Relaxed point defects in Li2B3C2N (Cmcm)

Each is one defect in a periodic cell, named by the atoms that it adds and removes. Nearby atoms may have rearranged, and its site needn't be the most stable one. Unless it was free, the lattice is the bulk crystal's, which may come from another functional.

One N vacancy (B48C32Li32N15, net moment 1 μB), relaxed in r2SCAN:
127
Lattice="-7.9673 0 -7.2083 -7.9673 0 7.2083 0 9.2092 21.625" pbc="T T T"
Li -10.498 0.018 -3.595
Li -5.437 0.018 -3.595
C -9.311 0.821 -1.78
C -6.624 0.821 -1.78
B -7.967 1.586 -1.786
Li -13.404 0.018 -0.01
Li -10.562 0.006 -0.003
Li -5.372 0.006 -0.003
Li -2.53 0.018 -0.01
Li -9.371 2.304 -0.001
Li -6.563 2.304 -0.001
B -14.667 0.712 1.802
B -11.975 0.715 1.802
B -9.267 0.723 1.802
B -6.668 0.723 1.802
B -3.96 0.715 1.802
B -1.268 0.712 1.802
C -13.339 1.489 1.802
C -10.625 1.48 1.802
N -7.967 1.5 1.802
C -5.31 1.48 1.802
C -2.596 1.489 1.802
B -7.967 3.015 1.802
Li -10.562 0.006 3.607
Li -5.372 0.006 3.607
Li -9.371 2.304 3.605
Li -6.563 2.304 3.605
N -11.951 0.8 5.406
C -9.311 0.821 5.384
C -6.624 0.821 5.384
N -3.984 0.8 5.406
B -13.244 1.579 5.412
B -10.658 1.579 5.4
B -7.967 1.586 5.391
B -5.277 1.579 5.4
B -2.691 1.579 5.412
C -13.294 3.124 5.411
C -10.607 3.124 5.401
N -7.967 3.101 5.381
C -5.327 3.124 5.401
C -2.64 3.124 5.411
B -9.258 3.88 5.398
B -6.677 3.88 5.398
Li -9.352 2.311 7.224
Li -6.583 2.311 7.224
Li -10.557 4.6 7.197
Li -5.377 4.6 7.197
B -13.241 3.025 9.01
B -10.667 3.033 9.01
B -5.268 3.033 9.01
B -2.694 3.025 9.01
B -7.967 3.096 9.01
C -14.59 3.779 9.01
N -11.953 3.809 9.01
C -9.318 3.775 9.01
C -6.616 3.775 9.01
N -3.982 3.809 9.01
C -1.344 3.779 9.01
B -11.955 5.324 9.01
B -9.26 5.333 9.01
B -6.675 5.333 9.01
B -3.979 5.324 9.01
N -7.967 6.106 9.01
Li -9.352 2.311 10.797
Li -6.583 2.311 10.797
Li -13.355 4.605 10.814
Li -10.557 4.6 10.824
Li -5.377 4.6 10.824
Li -2.579 4.605 10.814
Li -9.376 6.911 10.817
Li -6.559 6.911 10.817
N -7.967 3.101 12.64
B -11.951 3.887 12.615
B -9.258 3.88 12.623
B -6.677 3.88 12.623
B -3.984 3.887 12.615
C -14.591 5.426 12.615
N -11.951 5.404 12.615
C -9.311 5.426 12.614
C -6.624 5.426 12.614
N -3.984 5.404 12.615
C -1.343 5.426 12.615
B -13.242 6.183 12.616
B -10.659 6.183 12.613
B -7.967 6.19 12.609
B -5.275 6.183 12.613
B -2.692 6.183 12.616
N -7.967 7.706 12.6
Li -10.546 4.605 14.416
Li -5.388 4.605 14.416
Li -9.37 6.902 14.405
Li -6.565 6.902 14.405
B -9.259 5.322 16.219
B -6.675 5.322 16.219
C -13.291 6.084 16.219
C -10.601 6.089 16.219
N -7.967 6.096 16.219
C -5.333 6.089 16.219
C -2.643 6.084 16.219
B -13.238 7.633 16.219
B -10.651 7.636 16.219
B -7.967 7.597 16.219
B -5.284 7.636 16.219
B -2.697 7.633 16.219
N -11.939 8.413 16.219
C -9.288 8.39 16.219
C -6.646 8.39 16.219
N -3.996 8.413 16.219
Li -9.37 6.902 18.032
Li -6.565 6.902 18.032
B -7.967 6.19 19.829
C -13.294 7.729 19.819
C -10.607 7.729 19.827
N -7.967 7.706 19.838
C -5.327 7.729 19.827
C -2.64 7.729 19.819
B -14.643 8.486 19.808
B -11.951 8.494 19.823
B -9.259 8.486 19.838
B -6.676 8.486 19.838
B -3.984 8.494 19.823
B -1.292 8.486 19.808
Li -9.376 6.911 21.62
Li -6.559 6.911 21.62
B -7.967 7.626 23.427
C -9.315 8.388 23.427
C -6.62 8.388 23.427
